Relaxed structures from a DFT study of C at the coincidence interface of Mo(110) with Ru(0001)

They can include metastable forms and reference structures, such as a clean host or a free molecule. Learned potentials proposed many of the starting structures, and made any amorphous part.

A periodic cell (CMo90Ru64), relaxed in r2SCAN with the first 31 atoms held:
155
Lattice="-5.4571 -7.7175 0 11.8238 -2.5725 0 -0.0549 -0.0776 21.9907" pbc="T T T"
Ru -0.762 -8.306 18.39
Ru -5.352 -7.652 18.4
Ru 6.519 -7.525 18.443
Ru 1.784 -7.045 18.424
Ru 4.373 -6.079 18.427
Ru -0.421 -5.485 18.424
Ru 6.842 -4.699 18.4
Ru 9.372 -3.754 18.443
Ru 4.514 -3.25 18.439
Ru -0.374 -2.723 18.427
Ru 2.247 -1.646 18.439
Ru 4.053 -8.742 18.524
Ru -2.884 -6.584 18.488
Ru 9.046 -6.485 18.524
Ru 7.026 -2.016 18.488
Ru 2.083 -4.283 18.559
Mo -3.232 -7.916 20.695
Mo 2.267 -7.928 20.73
Mo 4.991 -7.882 20.741
Mo 7.729 -7.918 20.704
Mo -0.415 -7.815 20.73
Mo 1.317 -5.367 20.724
Mo 6.768 -5.431 20.709
Mo -1.415 -5.324 20.73
Mo 4.039 -5.251 20.724
Mo 9.545 -5.314 20.741
Mo 0.518 -2.761 20.724
Mo 5.887 -2.788 20.695
Mo 11.262 -2.821 20.709
Mo 3.181 -2.73 20.727
Mo 8.598 -2.744 20.704
Mo 1.39 -9.13 0.94
Mo 4.112 -9.135 0.949
Mo 6.84 -9.138 0.945
Mo -2.254 -6.553 0.939
Mo 8.657 -6.559 0.948
Mo 5.031 -3.979 0.943
Mo 7.747 -3.99 0.944
Mo 1.389 -1.403 0.945
Mo 4.124 -1.399 0.945
Mo 5.933 -6.561 0.957
Mo 0.485 -6.548 0.971
Mo 3.205 -6.547 0.956
Mo -0.424 -3.982 0.955
Mo 2.302 -3.975 0.962
Mo 10.478 -3.987 0.955
Mo -3.165 -7.854 3.171
Mo 2.295 -7.854 3.167
Mo 5.018 -7.852 3.169
Mo 7.744 -7.855 3.166
Mo -0.435 -7.85 3.164
Mo -1.35 -5.279 3.164
Mo 1.386 -5.279 3.173
Mo 4.115 -5.275 3.171
Mo 6.835 -5.281 3.162
Mo 9.567 -5.281 3.168
Mo 0.475 -2.702 3.168
Mo 3.206 -2.704 3.167
Mo 5.928 -2.705 3.17
Mo 8.655 -2.709 3.167
Mo 11.382 -2.708 3.159
Mo 6.831 -9.151 5.39
Mo 1.376 -9.146 5.386
Mo 4.105 -9.147 5.387
Mo -2.265 -6.579 5.381
Mo 0.473 -6.578 5.385
Mo 3.204 -6.574 5.393
Mo 5.923 -6.577 5.396
Mo 8.647 -6.576 5.383
Mo -0.437 -4.006 5.384
Mo 2.293 -3.999 5.393
Mo 5.018 -4.002 5.395
Mo 7.737 -4.001 5.389
Mo 10.468 -4.006 5.389
Mo 1.378 -1.426 5.384
Mo 4.109 -1.428 5.4
Mo -3.18 -7.88 7.623
Mo -0.441 -7.872 7.595
Mo 2.293 -7.869 7.614
Mo 5.008 -7.869 7.611
Mo 7.739 -7.88 7.61
Mo -1.365 -5.318 7.575
Mo 1.401 -5.307 7.592
Mo 4.109 -5.291 7.625
Mo 6.828 -5.302 7.616
Mo 9.544 -5.307 7.579
Mo 0.471 -2.731 7.59
Mo 3.196 -2.717 7.63
Mo 5.922 -2.723 7.628
Mo 8.633 -2.712 7.598
Mo 11.364 -2.729 7.612
Mo -0.421 -4.091 9.695
Mo 6.825 -9.192 9.838
Mo 5.939 -6.676 9.848
Mo -2.329 -6.593 9.848
Mo 0.45 -6.639 9.812
Mo 8.667 -6.574 9.836
Mo 2.305 -4.035 9.85
Mo 7.724 -4.014 9.827
Mo 10.354 -4.013 9.756
Mo 4.159 -1.348 9.841
Mo 1.393 -9.207 9.854
Mo 4.111 -9.099 9.861
Mo 3.194 -6.522 9.864
Mo 4.997 -4.025 9.874
Mo 1.336 -1.488 9.86
C -0.245 -2.591 11.117
Ru 8.083 -7.748 12.02
Ru 1.169 -5.634 12.032
Ru 8.624 -2.354 12.039
Ru 5.666 -8.819 12.144
Ru 0.826 -8.284 12.143
Ru -3.835 -7.821 12.101
Ru -1.289 -6.801 12.131
Ru 3.624 -4.568 12.127
Ru 6.171 -3.357 12.098
Ru 3.388 -7.33 12.178
Ru 5.862 -5.99 12.186
Ru 8.372 -4.985 12.16
Ru -1.24 -4.064 12.18
Ru 1.386 -2.913 12.194
Ru 3.774 -1.887 12.171
Ru 10.897 -3.728 12.268
Ru -0.724 -8.249 14.232
Ru 6.568 -7.527 14.248
Ru 1.799 -7.063 14.239
Ru -0.444 -5.458 14.219
Ru 7.042 -2.055 14.246
Ru 6.403 -10.221 14.262
Ru 4.072 -8.734 14.291
Ru -2.932 -6.574 14.253
Ru 9.046 -6.466 14.27
Ru 4.297 -5.984 14.258
Ru 6.835 -4.785 14.261
Ru 2.061 -4.349 14.285
Ru 9.308 -3.706 14.274
Ru 4.547 -3.264 14.257
Ru -0.266 -2.747 14.295
Ru 2.226 -1.61 14.261
Ru 5.652 -8.829 16.341
Ru 0.874 -8.356 16.331
Ru -3.821 -7.873 16.322
Ru 8.146 -7.745 16.322
Ru -1.352 -6.771 16.325
Ru 5.915 -6.082 16.341
Ru 1.14 -5.609 16.31
Ru 3.63 -4.555 16.343
Ru 10.926 -3.825 16.346
Ru 6.119 -3.333 16.304
Ru 1.318 -2.917 16.344
Ru 8.61 -2.29 16.33
Ru 3.816 -1.835 16.31
Ru 3.371 -7.28 16.352
Ru 8.422 -5.017 16.358
Ru -1.181 -4.069 16.355

A periodic cell (CMo90Ru64), relaxed in r2SCAN with the first 31 atoms held:
155
Lattice="-5.4571 -7.7175 0 11.8238 -2.5725 0 -0.0549 -0.0776 21.9907" pbc="T T T"
Ru -0.762 -8.306 18.39
Ru -5.352 -7.652 18.4
Ru 6.519 -7.525 18.443
Ru 1.784 -7.045 18.424
Ru 4.373 -6.079 18.427
Ru -0.421 -5.485 18.424
Ru 6.842 -4.699 18.4
Ru 9.372 -3.754 18.443
Ru 4.514 -3.25 18.439
Ru -0.374 -2.723 18.427
Ru 2.247 -1.646 18.439
Ru 4.053 -8.742 18.524
Ru -2.884 -6.584 18.488
Ru 9.046 -6.485 18.524
Ru 7.026 -2.016 18.488
Ru 2.083 -4.283 18.559
Mo -3.232 -7.916 20.695
Mo 2.267 -7.928 20.73
Mo 4.991 -7.882 20.741
Mo 7.729 -7.918 20.704
Mo -0.415 -7.815 20.73
Mo 1.317 -5.367 20.724
Mo 6.768 -5.431 20.709
Mo -1.415 -5.324 20.73
Mo 4.039 -5.251 20.724
Mo 9.545 -5.314 20.741
Mo 0.518 -2.761 20.724
Mo 5.887 -2.788 20.695
Mo 11.262 -2.821 20.709
Mo 3.181 -2.73 20.727
Mo 8.598 -2.744 20.704
Mo 1.407 -9.105 0.942
Mo 6.858 -9.114 0.944
Mo -2.235 -6.529 0.942
Mo 8.675 -6.536 0.948
Mo 5.048 -3.954 0.944
Mo 7.764 -3.965 0.944
Mo 1.408 -1.38 0.945
Mo 4.141 -1.375 0.944
Mo 4.13 -9.11 0.951
Mo 0.503 -6.524 0.973
Mo 3.221 -6.523 0.957
Mo 5.951 -6.536 0.958
Mo -0.405 -3.958 0.956
Mo 2.32 -3.95 0.962
Mo 10.496 -3.963 0.957
Mo -3.127 -7.807 3.169
Mo -0.399 -7.803 3.167
Mo 2.326 -7.805 3.171
Mo 5.05 -7.803 3.168
Mo 7.782 -7.809 3.167
Mo -1.312 -5.232 3.168
Mo 1.419 -5.231 3.176
Mo 4.145 -5.228 3.17
Mo 6.87 -5.234 3.162
Mo 9.602 -5.234 3.168
Mo 0.511 -2.658 3.17
Mo 3.24 -2.657 3.17
Mo 5.961 -2.659 3.17
Mo 8.687 -2.661 3.166
Mo 11.419 -2.664 3.16
Mo 1.423 -9.077 5.392
Mo 4.152 -9.077 5.383
Mo 6.888 -9.075 5.374
Mo -2.202 -6.51 5.387
Mo 0.519 -6.504 5.4
Mo 3.245 -6.5 5.4
Mo 5.968 -6.503 5.39
Mo 8.707 -6.505 5.385
Mo -0.384 -3.933 5.396
Mo 2.343 -3.933 5.401
Mo 5.066 -3.935 5.397
Mo 7.787 -3.932 5.388
Mo 10.518 -3.938 5.382
Mo 1.431 -1.363 5.389
Mo 4.16 -1.361 5.403
Mo -3.104 -7.781 7.612
Mo -0.379 -7.78 7.605
Mo 2.35 -7.779 7.622
Mo 5.071 -7.775 7.599
Mo 7.823 -7.767 7.571
Mo -1.288 -5.199 7.623
Mo 1.441 -5.202 7.63
Mo 4.164 -5.207 7.632
Mo 6.894 -5.212 7.613
Mo 9.618 -5.21 7.586
Mo 0.534 -2.638 7.609
Mo 3.265 -2.636 7.627
Mo 5.983 -2.641 7.63
Mo 8.7 -2.629 7.596
Mo 11.435 -2.627 7.568
Mo 6.928 -9.041 9.739
Mo 4.14 -8.996 9.841
Mo 6.035 -6.565 9.83
Mo -2.237 -6.469 9.849
Mo 0.506 -6.535 9.829
Mo 8.754 -6.456 9.849
Mo 7.814 -3.917 9.822
Mo 10.491 -3.873 9.75
Mo 1.468 -1.395 9.827
Mo 4.227 -1.26 9.84
Mo 1.458 -9.11 9.854
Mo 3.278 -6.433 9.873
Mo -0.332 -3.859 9.861
Mo 2.347 -3.925 9.879
Mo 5.053 -3.942 9.878
C -0.067 -0.176 11.1
Ru 8.087 -7.732 12.037
Ru 8.585 -2.353 12.026
Ru 5.617 -8.826 12.149
Ru -3.8 -7.913 12.147
Ru -1.316 -6.853 12.143
Ru 1.149 -5.607 12.051
Ru 8.382 -5.019 12.139
Ru 3.608 -4.589 12.141
Ru -1.257 -4.125 12.143
Ru 6.179 -3.388 12.1
Ru 3.726 -1.939 12.132
Ru 0.81 -8.334 12.155
Ru 3.354 -7.368 12.167
Ru 5.799 -6.05 12.193
Ru 1.289 -2.956 12.151
Ru -0.973 -1.44 12.305
Ru -0.747 -8.286 14.24
Ru 6.547 -7.559 14.239
Ru 1.779 -7.083 14.235
Ru -2.949 -6.593 14.242
Ru -0.46 -5.507 14.229
Ru 6.812 -4.82 14.245
Ru 4.537 -3.284 14.247
Ru 7.033 -2.08 14.249
Ru 6.367 -10.279 14.278
Ru 4.054 -8.749 14.286
Ru 9.036 -6.483 14.287
Ru 4.269 -6.009 14.271
Ru 2.038 -4.343 14.281
Ru 9.278 -3.719 14.278
Ru -0.265 -2.831 14.286
Ru 2.206 -1.643 14.255
Ru 5.638 -8.843 16.344
Ru 0.862 -8.371 16.334
Ru -3.833 -7.892 16.309
Ru 8.131 -7.758 16.334
Ru -1.366 -6.795 16.327
Ru 5.904 -6.101 16.337
Ru 1.136 -5.62 16.301
Ru 8.408 -5.027 16.346
Ru 3.62 -4.565 16.343
Ru 10.911 -3.861 16.34
Ru 6.11 -3.35 16.302
Ru 8.597 -2.3 16.342
Ru 3.803 -1.85 16.308
Ru 3.36 -7.295 16.351
Ru -1.192 -4.088 16.353
Ru 1.306 -2.933 16.364

A periodic cell (CMo90Ru64), relaxed in r2SCAN with the first 31 atoms held:
155
Lattice="-5.4571 -7.7175 0 11.8238 -2.5725 0 -0.0549 -0.0776 21.9907" pbc="T T T"
Ru -0.762 -8.306 18.39
Ru -5.352 -7.652 18.4
Ru 6.519 -7.525 18.443
Ru 1.784 -7.045 18.424
Ru 4.373 -6.079 18.427
Ru -0.421 -5.485 18.424
Ru 6.842 -4.699 18.4
Ru 9.372 -3.754 18.443
Ru 4.514 -3.25 18.439
Ru -0.374 -2.723 18.427
Ru 2.247 -1.646 18.439
Ru 4.053 -8.742 18.524
Ru -2.884 -6.584 18.488
Ru 9.046 -6.485 18.524
Ru 7.026 -2.016 18.488
Ru 2.083 -4.283 18.559
Mo -3.232 -7.916 20.695
Mo 2.267 -7.928 20.73
Mo 4.991 -7.882 20.741
Mo 7.729 -7.918 20.704
Mo -0.415 -7.815 20.73
Mo 1.317 -5.367 20.724
Mo 6.768 -5.431 20.709
Mo -1.415 -5.324 20.73
Mo 4.039 -5.251 20.724
Mo 9.545 -5.314 20.741
Mo 0.518 -2.761 20.724
Mo 5.887 -2.788 20.695
Mo 11.262 -2.821 20.709
Mo 3.181 -2.73 20.727
Mo 8.598 -2.744 20.704
Mo 1.397 -9.107 0.941
Mo 6.847 -9.116 0.944
Mo -2.248 -6.531 0.94
Mo 8.665 -6.538 0.95
Mo 5.037 -3.957 0.942
Mo 7.754 -3.968 0.945
Mo 1.395 -1.381 0.946
Mo 4.13 -1.377 0.943
Mo 4.119 -9.113 0.95
Mo 0.491 -6.525 0.972
Mo 3.211 -6.525 0.956
Mo 5.94 -6.539 0.956
Mo -0.418 -3.959 0.955
Mo 2.308 -3.952 0.963
Mo 10.484 -3.965 0.956
Mo -3.151 -7.81 3.17
Mo -0.423 -7.805 3.164
Mo 2.307 -7.81 3.167
Mo 5.034 -7.812 3.169
Mo 7.76 -7.813 3.166
Mo -1.337 -5.234 3.168
Mo 1.396 -5.232 3.171
Mo 4.128 -5.233 3.17
Mo 6.85 -5.239 3.16
Mo 9.582 -5.239 3.17
Mo 0.487 -2.659 3.171
Mo 3.217 -2.659 3.168
Mo 5.942 -2.662 3.17
Mo 8.67 -2.668 3.166
Mo 11.398 -2.668 3.163
Mo 1.396 -9.089 5.382
Mo 4.128 -9.086 5.385
Mo 6.857 -9.091 5.389
Mo -2.247 -6.511 5.387
Mo 0.486 -6.507 5.385
Mo 3.219 -6.506 5.383
Mo 5.947 -6.516 5.391
Mo 8.667 -6.51 5.385
Mo -0.421 -3.934 5.394
Mo 2.308 -3.931 5.396
Mo 5.036 -3.938 5.392
Mo 7.762 -3.941 5.39
Mo 10.491 -3.944 5.396
Mo 1.396 -1.367 5.395
Mo 4.125 -1.363 5.398
Mo -3.152 -7.794 7.627
Mo -0.429 -7.787 7.574
Mo 2.323 -7.786 7.58
Mo 5.043 -7.796 7.592
Mo 7.767 -7.797 7.612
Mo -1.348 -5.199 7.596
Mo 1.402 -5.2 7.602
Mo 4.146 -5.203 7.599
Mo 6.857 -5.227 7.617
Mo 9.578 -5.222 7.609
Mo 11.394 -2.652 7.617
Mo 0.489 -2.642 7.629
Mo 3.225 -2.635 7.632
Mo 5.95 -2.643 7.622
Mo 8.668 -2.645 7.605
Mo 0.393 -6.481 9.725
Mo 1.441 -9.085 9.807
Mo 4.161 -9.054 9.844
Mo 6.855 -9.096 9.828
Mo 5.962 -6.587 9.847
Mo -2.298 -6.494 9.847
Mo 3.24 -6.447 9.751
Mo 7.746 -3.926 9.826
Mo 10.394 -3.93 9.844
Mo 4.196 -1.259 9.836
Mo 8.705 -6.486 9.855
Mo -0.375 -3.89 9.859
Mo 2.322 -3.921 9.867
Mo 5.024 -3.939 9.87
Mo 1.393 -1.387 9.876
C 1.823 -7.239 11.112
Ru 8.112 -7.796 12.031
Ru 8.64 -2.394 12.01
Ru -3.88 -7.849 12.103
Ru 1.096 -5.569 12.092
Ru 8.387 -5.009 12.144
Ru 3.665 -4.601 12.126
Ru 6.188 -3.389 12.093
Ru 1.279 -2.945 12.128
Ru 3.746 -1.944 12.127
Ru 5.681 -8.897 12.154
Ru 0.788 -8.472 12.243
Ru 3.5 -7.345 12.204
Ru -1.352 -6.826 12.166
Ru 5.864 -6.044 12.201
Ru -1.241 -4.121 12.154
Ru -0.801 -1.329 12.191
Ru -0.768 -8.274 14.249
Ru -0.447 -5.5 14.232
Ru 9.339 -3.731 14.249
Ru 2.215 -1.643 14.246
Ru 4.082 -8.764 14.292
Ru -5.441 -7.711 14.255
Ru 6.571 -7.565 14.251
Ru 1.804 -7.085 14.271
Ru -2.944 -6.597 14.256
Ru 9.043 -6.478 14.279
Ru 4.303 -6.003 14.273
Ru 6.84 -4.816 14.258
Ru 2.048 -4.347 14.257
Ru 4.539 -3.282 14.255
Ru -0.272 -2.792 14.262
Ru 7.06 -2.102 14.26
Ru 5.653 -8.85 16.344
Ru 0.864 -8.376 16.334
Ru -3.831 -7.892 16.304
Ru 8.142 -7.761 16.325
Ru -1.362 -6.788 16.349
Ru 5.918 -6.099 16.342
Ru 1.141 -5.613 16.302
Ru 8.426 -5.023 16.343
Ru -1.18 -4.08 16.346
Ru 6.114 -3.352 16.306
Ru 1.307 -2.931 16.335
Ru 8.62 -2.316 16.341
Ru 3.805 -1.855 16.311
Ru -0.9 -1.282 16.342
Ru 3.379 -7.299 16.354
Ru 3.624 -4.565 16.353

A periodic cell (CMo90Ru64), relaxed in r2SCAN with the first 31 atoms held:
155
Lattice="-5.4571 -7.7175 0 11.8238 -2.5725 0 -0.0549 -0.0776 21.9907" pbc="T T T"
Ru -0.762 -8.306 18.39
Ru -5.352 -7.652 18.4
Ru 6.519 -7.525 18.443
Ru 1.784 -7.045 18.424
Ru 4.373 -6.079 18.427
Ru -0.421 -5.485 18.424
Ru 6.842 -4.699 18.4
Ru 9.372 -3.754 18.443
Ru 4.514 -3.25 18.439
Ru -0.374 -2.723 18.427
Ru 2.247 -1.646 18.439
Ru 4.053 -8.742 18.524
Ru -2.884 -6.584 18.488
Ru 9.046 -6.485 18.524
Ru 7.026 -2.016 18.488
Ru 2.083 -4.283 18.559
Mo -3.232 -7.916 20.695
Mo 2.267 -7.928 20.73
Mo 4.991 -7.882 20.741
Mo 7.729 -7.918 20.704
Mo -0.415 -7.815 20.73
Mo 1.317 -5.367 20.724
Mo 6.768 -5.431 20.709
Mo -1.415 -5.324 20.73
Mo 4.039 -5.251 20.724
Mo 9.545 -5.314 20.741
Mo 0.518 -2.761 20.724
Mo 5.887 -2.788 20.695
Mo 11.262 -2.821 20.709
Mo 3.181 -2.73 20.727
Mo 8.598 -2.744 20.704
Mo 4.106 -9.15 0.948
Mo 6.833 -9.152 0.945
Mo 1.383 -9.146 0.94
Mo -2.263 -6.568 0.939
Mo 8.65 -6.574 0.948
Mo 5.025 -3.996 0.944
Mo 7.74 -4.006 0.945
Mo 1.38 -1.417 0.945
Mo 4.116 -1.414 0.942
Mo 0.476 -6.564 0.971
Mo 3.197 -6.564 0.958
Mo 5.927 -6.578 0.955
Mo -0.432 -3.997 0.958
Mo 2.294 -3.99 0.959
Mo 10.47 -4.002 0.955
Mo -3.182 -7.88 3.168
Mo -0.449 -7.877 3.159
Mo 2.284 -7.886 3.166
Mo 5.006 -7.882 3.172
Mo 7.731 -7.883 3.169
Mo -1.369 -5.304 3.166
Mo 1.366 -5.311 3.173
Mo 4.101 -5.311 3.167
Mo 6.826 -5.315 3.163
Mo 9.553 -5.31 3.171
Mo 0.454 -2.733 3.168
Mo 3.188 -2.735 3.159
Mo 5.918 -2.738 3.167
Mo 8.644 -2.74 3.169
Mo 11.365 -2.737 3.163
Mo 1.362 -9.196 5.381
Mo 4.087 -9.192 5.399
Mo 6.804 -9.188 5.393
Mo -2.289 -6.616 5.383
Mo 0.449 -6.612 5.374
Mo 3.18 -6.621 5.394
Mo 5.905 -6.624 5.402
Mo 8.629 -6.617 5.398
Mo 5.006 -4.056 5.38
Mo 7.73 -4.053 5.391
Mo -0.469 -4.043 5.395
Mo 2.263 -4.048 5.38
Mo 10.446 -4.048 5.404
Mo 1.341 -1.465 5.379
Mo 4.084 -1.476 5.368
Mo -0.471 -7.927 7.54
Mo 3.134 -2.817 7.525
Mo -3.233 -7.928 7.581
Mo 2.251 -7.93 7.618
Mo 4.979 -7.929 7.622
Mo 7.72 -7.933 7.63
Mo -1.391 -5.361 7.621
Mo 1.341 -5.36 7.598
Mo 4.075 -5.363 7.621
Mo 6.806 -5.363 7.629
Mo 9.528 -5.358 7.619
Mo 0.427 -2.786 7.623
Mo 5.91 -2.808 7.578
Mo 8.613 -2.775 7.631
Mo 11.342 -2.783 7.633
Mo 4.032 -1.574 9.561
Mo 6.805 -9.242 9.846
Mo 0.394 -6.707 9.799
Mo 7.686 -4.079 9.846
Mo 4.069 -9.162 9.868
Mo -2.354 -6.704 9.852
Mo 5.89 -6.744 9.858
Mo 3.115 -6.595 9.859
Mo 8.669 -6.623 9.866
Mo -0.421 -4.108 9.854
Mo 2.242 -4.085 9.853
Mo 4.963 -4.092 9.855
Mo 10.352 -4.117 9.857
Mo 6.781 -1.575 9.851
Mo 1.337 -1.525 9.868
C -0.67 -8.107 11.063
Ru 8.121 -7.778 12.045
Ru 1.187 -5.546 12.028
Ru -3.887 -7.818 12.115
Ru 3.65 -4.557 12.112
Ru 6.179 -3.36 12.103
Ru 1.286 -2.894 12.111
Ru 8.587 -2.317 12.052
Ru 5.676 -8.83 12.157
Ru 0.961 -8.316 12.229
Ru 3.454 -7.291 12.178
Ru -1.374 -6.654 12.245
Ru 5.89 -5.964 12.172
Ru 8.41 -4.98 12.16
Ru -1.22 -3.974 12.171
Ru 3.811 -1.811 12.17
Ru -0.793 -1.232 12.176
Ru 1.842 -7.02 14.247
Ru -0.421 -5.407 14.249
Ru 4.546 -3.231 14.228
Ru 2.239 -1.605 14.232
Ru 6.39 -10.231 14.266
Ru 4.077 -8.715 14.293
Ru -0.701 -8.21 14.279
Ru 6.578 -7.519 14.25
Ru -2.96 -6.562 14.277
Ru 9.057 -6.449 14.292
Ru 4.32 -5.96 14.256
Ru 6.852 -4.772 14.26
Ru 2.06 -4.308 14.267
Ru 9.345 -3.689 14.25
Ru -0.254 -2.722 14.257
Ru 7.061 -2.069 14.273
Ru 5.656 -8.823 16.344
Ru 0.891 -8.342 16.338
Ru -3.824 -7.879 16.319
Ru 8.144 -7.733 16.335
Ru -1.353 -6.753 16.338
Ru 5.922 -6.073 16.338
Ru 1.159 -5.586 16.316
Ru 8.428 -4.997 16.344
Ru 3.637 -4.535 16.332
Ru 10.93 -3.826 16.339
Ru 6.114 -3.33 16.314
Ru 1.32 -2.899 16.332
Ru 8.625 -2.286 16.335
Ru 3.814 -1.829 16.312
Ru 3.383 -7.266 16.351
Ru -1.169 -4.045 16.35

A periodic cell (CMo90Ru64), relaxed in r2SCAN with the first 31 atoms held:
155
Lattice="-5.4571 -7.7175 0 11.8238 -2.5725 0 -0.0549 -0.0776 21.9907" pbc="T T T"
Ru -0.762 -8.306 18.39
Ru -5.352 -7.652 18.4
Ru 6.519 -7.525 18.443
Ru 1.784 -7.045 18.424
Ru 4.373 -6.079 18.427
Ru -0.421 -5.485 18.424
Ru 6.842 -4.699 18.4
Ru 9.372 -3.754 18.443
Ru 4.514 -3.25 18.439
Ru -0.374 -2.723 18.427
Ru 2.247 -1.646 18.439
Ru 4.053 -8.742 18.524
Ru -2.884 -6.584 18.488
Ru 9.046 -6.485 18.524
Ru 7.026 -2.016 18.488
Ru 2.083 -4.283 18.559
Mo -3.232 -7.916 20.695
Mo 2.267 -7.928 20.73
Mo 4.991 -7.882 20.741
Mo 7.729 -7.918 20.704
Mo -0.415 -7.815 20.73
Mo 1.317 -5.367 20.724
Mo 6.768 -5.431 20.709
Mo -1.415 -5.324 20.73
Mo 4.039 -5.251 20.724
Mo 9.545 -5.314 20.741
Mo 0.518 -2.761 20.724
Mo 5.887 -2.788 20.695
Mo 11.262 -2.821 20.709
Mo 3.181 -2.73 20.727
Mo 8.598 -2.744 20.704
Mo 1.407 -9.132 0.941
Mo 6.858 -9.14 0.944
Mo -2.235 -6.556 0.942
Mo 8.676 -6.562 0.949
Mo 5.05 -3.981 0.943
Mo 7.764 -3.992 0.943
Mo 1.41 -1.406 0.943
Mo 4.144 -1.402 0.943
Mo 4.131 -9.138 0.95
Mo 0.505 -6.552 0.97
Mo 3.222 -6.551 0.956
Mo 5.953 -6.565 0.956
Mo -0.404 -3.985 0.955
Mo 2.321 -3.978 0.961
Mo 10.498 -3.99 0.954
Mo -3.125 -7.858 3.167
Mo -0.397 -7.853 3.167
Mo 2.329 -7.857 3.169
Mo 5.052 -7.856 3.17
Mo 7.783 -7.861 3.166
Mo -1.31 -5.284 3.164
Mo 1.422 -5.284 3.173
Mo 4.15 -5.282 3.167
Mo 6.869 -5.287 3.161
Mo 9.603 -5.286 3.164
Mo 0.513 -2.709 3.167
Mo 3.244 -2.708 3.165
Mo 5.963 -2.71 3.171
Mo 8.69 -2.713 3.164
Mo 11.421 -2.713 3.156
Mo 1.428 -9.154 5.393
Mo 4.157 -9.152 5.386
Mo 6.887 -9.152 5.383
Mo -2.207 -6.584 5.387
Mo 0.525 -6.584 5.394
Mo 3.252 -6.581 5.403
Mo 5.972 -6.584 5.391
Mo 8.702 -6.585 5.377
Mo -0.38 -4.015 5.384
Mo 2.355 -4.013 5.385
Mo 5.067 -4.01 5.395
Mo 7.788 -4.007 5.385
Mo 10.526 -4.014 5.377
Mo 1.438 -1.437 5.379
Mo 4.162 -1.434 5.403
Mo -3.103 -7.877 7.622
Mo -0.376 -7.871 7.602
Mo 2.354 -7.881 7.631
Mo 5.067 -7.887 7.625
Mo 7.805 -7.88 7.604
Mo -1.286 -5.304 7.603
Mo 1.449 -5.301 7.615
Mo 4.167 -5.305 7.627
Mo 6.887 -5.316 7.607
Mo 9.617 -5.329 7.554
Mo 0.581 -2.758 7.573
Mo 3.266 -2.724 7.629
Mo 5.981 -2.729 7.627
Mo 8.703 -2.732 7.59
Mo 11.459 -2.733 7.572
Mo 10.604 -4.102 9.591
Mo 1.446 -9.199 9.846
Mo 6.897 -9.196 9.835
Mo 6.016 -6.694 9.848
Mo -2.253 -6.582 9.849
Mo 0.508 -6.626 9.824
Mo 8.746 -6.586 9.82
Mo -0.321 -4.017 9.837
Mo 7.787 -4.032 9.783
Mo 4.19 -9.171 9.872
Mo 3.268 -6.536 9.868
Mo 5.052 -4.064 9.86
Mo 2.349 -4.028 9.876
Mo 1.469 -1.464 9.881
Mo 4.244 -1.361 9.853
C 9.346 -3.566 11.145
Ru 8.076 -7.737 12.009
Ru 1.123 -5.57 12.042
Ru 5.653 -8.795 12.149
Ru 0.795 -8.286 12.142
Ru -3.889 -7.808 12.106
Ru 3.632 -4.533 12.139
Ru 6.085 -3.336 12.103
Ru 1.25 -2.901 12.117
Ru 3.352 -7.32 12.176
Ru -1.312 -6.789 12.15
Ru 5.81 -5.978 12.17
Ru 8.341 -5.029 12.188
Ru -1.239 -4.065 12.153
Ru 8.495 -2.159 12.178
Ru 3.715 -1.88 12.165
Ru -0.809 -1.264 12.195
Ru 6.365 -10.238 14.242
Ru -0.755 -8.24 14.236
Ru 1.767 -7.048 14.24
Ru -2.959 -6.564 14.244
Ru -0.469 -5.457 14.233
Ru -0.293 -2.748 14.241
Ru 4.054 -8.707 14.301
Ru 6.548 -7.518 14.255
Ru 9.033 -6.462 14.28
Ru 4.269 -5.977 14.258
Ru 6.807 -4.772 14.251
Ru 2.032 -4.318 14.267
Ru 9.31 -3.698 14.287
Ru 4.517 -3.245 14.263
Ru 6.977 -2.044 14.289
Ru 2.183 -1.606 14.255
Ru 0.852 -8.34 16.339
Ru -3.846 -7.869 16.301
Ru 8.129 -7.739 16.323
Ru -1.371 -6.77 16.332
Ru 5.902 -6.079 16.337
Ru 1.129 -5.596 16.297
Ru 8.408 -5.011 16.346
Ru 3.61 -4.547 16.342
Ru 10.923 -3.832 16.341
Ru 6.097 -3.336 16.325
Ru 1.291 -2.908 16.332
Ru 8.595 -2.28 16.333
Ru 3.79 -1.825 16.313
Ru 5.642 -8.829 16.356
Ru 3.355 -7.269 16.354
Ru -1.191 -4.059 16.357
